Relaxed crystal structures

Zr2BN (R-3m), relaxed in r2SCAN:
{"group": "R-3m", "cell": {"a": 3.236, "c": 34.363}, "sites": [["Zr", "6c", 0, 0, 0.0508], ["Zr", "6c", 0, 0, 0.206], ["B", "6c", 0, 0, 0.3325], ["N", "6c", 0, 0, 0.4249]]}

Zr2BN (P63/mmc), relaxed in r2SCAN:
{"group": "P6_3/mmc", "cell": {"a": 3.235, "c": 22.928}, "sites": [["Zr", "4f", "1/3", "2/3", 0.1737], ["Zr", "4f", "1/3", "2/3", 0.5589], ["B", "2b", 0, 0, 0.25], ["B", "2d", "1/3", "2/3", 0.75], ["N", "4e", 0, 0, 0.1126]]}

Hf2Zr5B4N4 (R3m), relaxed in r2SCAN:
{"group": "R3m", "cell": {"a": 3.183, "c": 62.194}, "sites": [["Zr", "3a", 0, 0, 0], ["Zr", "3a", 0, 0, 0.0563], ["Zr", "3a", 0, 0, 0.9436], ["Zr", "3a", 0, 0, 0.1037], ["Zr", "3a", 0, 0, 0.8964], ["Hf", "3a", 0, 0, 0.8121], ["Hf", "3a", 0, 0, 0.5211], ["B", "3a", 0, 0, 0.3621], ["B", "3a", 0, 0, 0.3046], ["B", "3a", 0, 0, 0.6949], ["B", "3a", 0, 0, 0.6384], ["N", "3a", 0, 0, 0.7477], ["N", "3a", 0, 0, 0.5855], ["N", "3a", 0, 0, 0.4577], ["N", "3a", 0, 0, 0.2086]]}

Hf2Zr5B4N4 (R3m), no spin, relaxed in r2SCAN:
{"group": "R3m", "cell": {"a": 3.196, "c": 61.14}, "sites": [["Zr", "3a", 0, 0, 0], ["Zr", "3a", 0, 0, 0.0574], ["Zr", "3a", 0, 0, 0.9427], ["Zr", "3a", 0, 0, 0.7694], ["Zr", "3a", 0, 0, 0.5643], ["Hf", "3a", 0, 0, 0.4788], ["Hf", "3a", 0, 0, 0.1879], ["B", "3a", 0, 0, 0.362], ["B", "3a", 0, 0, 0.3047], ["B", "3a", 0, 0, 0.6959], ["B", "3a", 0, 0, 0.6376], ["N", "3a", 0, 0, 0.4143], ["N", "3a", 0, 0, 0.2524], ["N", "3a", 0, 0, 0.1236], ["N", "3a", 0, 0, 0.8761]]}

Hf2Zr5B4N4 (R-3m), relaxed in r2SCAN:
{"group": "R-3m", "cell": {"a": 3.208, "c": 60.837}, "sites": [["Zr", "3a", 0, 0, 0], ["Zr", "6c", 0, 0, 0.7112], ["Zr", "6c", 0, 0, 0.7686], ["Hf", "6c", 0, 0, 0.1453], ["B", "6c", 0, 0, 0.0733], ["B", "6c", 0, 0, 0.4064], ["N", "6c", 0, 0, 0.3542], ["N", "6c", 0, 0, 0.4588]]}

Hf2Zr5B4N4 (R-3m), relaxed in PBEsol:
{"group": "R-3m", "cell": {"a": 3.19, "c": 60.233}, "sites": [["Zr", "3a", 0, 0, 0], ["Zr", "6c", 0, 0, 0.7111], ["Zr", "6c", 0, 0, 0.7686], ["Hf", "6c", 0, 0, 0.1451], ["B", "6c", 0, 0, 0.0732], ["B", "6c", 0, 0, 0.4065], ["N", "6c", 0, 0, 0.3545], ["N", "6c", 0, 0, 0.4587]]}

Hf2Zr5B4N4 (P63/mmc), relaxed in r2SCAN:
{"group": "P6_3/mmc", "cell": {"a": 3.2, "c": 40.649}, "sites": [["Zr", "2b", 0, 0, 0.25], ["Zr", "4e", 0, 0, 0.1638], ["Zr", "4f", "1/3", "2/3", 0.5959], ["Hf", "4f", "1/3", "2/3", 0.0313], ["B", "4f", "1/3", "2/3", 0.2069], ["B", "4f", "1/3", "2/3", 0.7062], ["N", "4f", "1/3", "2/3", 0.1283], ["N", "4e", 0, 0, 0.0639]]}

Hf2Zr5B4N4 (P3m1), relaxed in r2SCAN:
{"group": "P3m1", "cell": {"a": 3.202, "c": 20.428}, "sites": [["Zr", "1a", 0, 0, 0], ["Zr", "1a", 0, 0, 0.1726], ["Zr", "1a", 0, 0, 0.8279], ["Zr", "1c", "2/3", "1/3", 0.3034], ["Zr", "1c", "2/3", "1/3", 0.4449], ["Hf", "1a", 0, 0, 0.5715], ["Hf", "1c", "2/3", "1/3", 0.6982], ["B", "1b", "1/3", "2/3", 0.086], ["B", "1c", "2/3", "1/3", 0.0867], ["B", "1b", "1/3", "2/3", 0.9144], ["B", "1c", "2/3", "1/3", 0.913], ["N", "1b", "1/3", "2/3", 0.242], ["N", "1a", 0, 0, 0.3731], ["N", "1b", "1/3", "2/3", 0.5091], ["N", "1b", "1/3", "2/3", 0.7578]]}

Hf2Zr5B4N4 (R3m), relaxed in r2SCAN:
{"group": "R3m", "cell": {"a": 3.204, "c": 61.014}, "sites": [["Zr", "3a", 0, 0, 0], ["Zr", "3a", 0, 0, 0.0575], ["Zr", "3a", 0, 0, 0.9423], ["Zr", "3a", 0, 0, 0.7689], ["Zr", "3a", 0, 0, 0.4798], ["Hf", "3a", 0, 0, 0.8564], ["Hf", "3a", 0, 0, 0.5657], ["B", "3a", 0, 0, 0.362], ["B", "3a", 0, 0, 0.3047], ["B", "3a", 0, 0, 0.6957], ["B", "3a", 0, 0, 0.6375], ["N", "3a", 0, 0, 0.4145], ["N", "3a", 0, 0, 0.1228], ["N", "3a", 0, 0, 0.1698], ["N", "3a", 0, 0, 0.2522]]}

Zr4SnB2N2 (P-6m2), relaxed in r2SCAN:
{"group": "P-6m2", "cell": {"a": 3.223, "c": 13.743}, "sites": [["Zr", "2g", 0, 0, 0.1281], ["Zr", "2i", "2/3", "1/3", 0.3216], ["Sn", "1d", "1/3", "2/3", 0.5], ["B", "1c", "1/3", "2/3", 0], ["B", "1e", "2/3", "1/3", 0], ["N", "2h", "1/3", "2/3", 0.2286]]}

Zr4SnB2N2 (P-6m2), relaxed in PBEsol:
{"group": "P-6m2", "cell": {"a": 3.213, "c": 13.507}, "sites": [["Zr", "2g", 0, 0, 0.1294], ["Zr", "2i", "2/3", "1/3", 0.3211], ["Sn", "1b", 0, 0, 0.5], ["B", "1c", "1/3", "2/3", 0], ["B", "1e", "2/3", "1/3", 0], ["N", "2h", "1/3", "2/3", 0.2298]]}

Zr4PbB2N2 (P-6m2), relaxed in PBEsol:
{"group": "P-6m2", "cell": {"a": 3.226, "c": 13.639}, "sites": [["Zr", "2g", 0, 0, 0.1279], ["Zr", "2i", "2/3", "1/3", 0.3161], ["Pb", "1b", 0, 0, 0.5], ["B", "1c", "1/3", "2/3", 0], ["B", "1e", "2/3", "1/3", 0], ["N", "2h", "1/3", "2/3", 0.2272]]}

Zr4SnB2N2 (P63mc), relaxed in PBEsol:
{"group": "P6_3mc", "cell": {"a": 3.207, "c": 27.115}, "sites": [["Zr", "2b", "1/3", "2/3", 0], ["Zr", "2b", "1/3", "2/3", 0.1251], ["Zr", "2a", 0, 0, 0.2249], ["Zr", "2b", "1/3", "2/3", 0.8203], ["Sn", "2a", 0, 0, 0.41], ["B", "2a", 0, 0, 0.0619], ["B", "2b", "1/3", "2/3", 0.5607], ["N", "2b", "1/3", "2/3", 0.677], ["N", "2b", "1/3", "2/3", 0.2721]]}

HfZr3SnB2N2 (P63mc), relaxed in PBEsol:
{"group": "P6_3mc", "cell": {"a": 3.199, "c": 27.007}, "sites": [["Hf", "2b", "1/3", "2/3", 0], ["Zr", "2b", "1/3", "2/3", 0.1246], ["Zr", "2a", 0, 0, 0.2249], ["Zr", "2b", "1/3", "2/3", 0.821], ["Sn", "2a", 0, 0, 0.4109], ["B", "2a", 0, 0, 0.0609], ["B", "2b", "1/3", "2/3", 0.5597], ["N", "2b", "1/3", "2/3", 0.6768], ["N", "2b", "1/3", "2/3", 0.2723]]}

Zr4SnB2N2 (P63mc), relaxed in r2SCAN:
{"group": "P6_3mc", "cell": {"a": 3.228, "c": 27.376}, "sites": [["Zr", "2b", "1/3", "2/3", 0], ["Zr", "2b", "1/3", "2/3", 0.1249], ["Zr", "2a", 0, 0, 0.225], ["Zr", "2b", "1/3", "2/3", 0.8206], ["Sn", "2a", 0, 0, 0.41], ["B", "2a", 0, 0, 0.0621], ["B", "2b", "1/3", "2/3", 0.5608], ["N", "2b", "1/3", "2/3", 0.6774], ["N", "2b", "1/3", "2/3", 0.2713]]}

Zr4SnB2N2 (R3m), relaxed in r2SCAN:
{"group": "R3m", "cell": {"a": 3.23, "c": 41.023}, "sites": [["Zr", "3a", 0, 0, 0], ["Zr", "3a", 0, 0, 0.0832], ["Zr", "3a", 0, 0, 0.4833], ["Zr", "3a", 0, 0, 0.8805], ["Sn", "3a", 0, 0, 0.6066], ["B", "3a", 0, 0, 0.3745], ["B", "3a", 0, 0, 0.7073], ["N", "3a", 0, 0, 0.7851], ["N", "3a", 0, 0, 0.1809]]}

Zr4SnB2N2 (P3m1), relaxed in r2SCAN:
{"group": "P3m1", "cell": {"a": 3.23, "c": 27.365}, "sites": [["Zr", "1a", 0, 0, 0], ["Zr", "1a", 0, 0, 0.1236], ["Zr", "1a", 0, 0, 0.3035], ["Zr", "1a", 0, 0, 0.4283], ["Zr", "1c", "2/3", "1/3", 0.5282], ["Zr", "1b", "1/3", "2/3", 0.6255], ["Zr", "1c", "2/3", "1/3", 0.725], ["Zr", "1a", 0, 0, 0.8211], ["Sn", "1c", "2/3", "1/3", 0.2133], ["Sn", "1c", "2/3", "1/3", 0.9104], ["B", "1b", "1/3", "2/3", 0.0619], ["B", "1c", "2/3", "1/3", 0.0617], ["B", "1b", "1/3", "2/3", 0.3642], ["B", "1c", "2/3", "1/3", 0.3653], ["N", "1b", "1/3", "2/3", 0.4814], ["N", "1a", 0, 0, 0.5738], ["N", "1a", 0, 0, 0.6777], ["N", "1b", "1/3", "2/3", 0.7714]]}

Zr4SnB2N2 (Pmmn), relaxed in r2SCAN:
{"group": "Pmmn", "origin": 2, "cell": {"a": 3.328, "b": 3.192, "c": 24.374}, "sites": [["Zr", "2a", 0.25, 0.25, 0.9508], ["Zr", "2a", 0.25, 0.25, 0.1403], ["Zr", "2a", 0.25, 0.25, 0.7662], ["Zr", "2b", 0.25, 0.75, 0.6508], ["Sn", "2b", 0.25, 0.75, 0.4415], ["B", "2a", 0.25, 0.25, 0.2745], ["B", "2b", 0.25, 0.75, 0.3067], ["N", "2a", 0.25, 0.25, 0.0465], ["N", "2a", 0.25, 0.25, 0.8601]]}
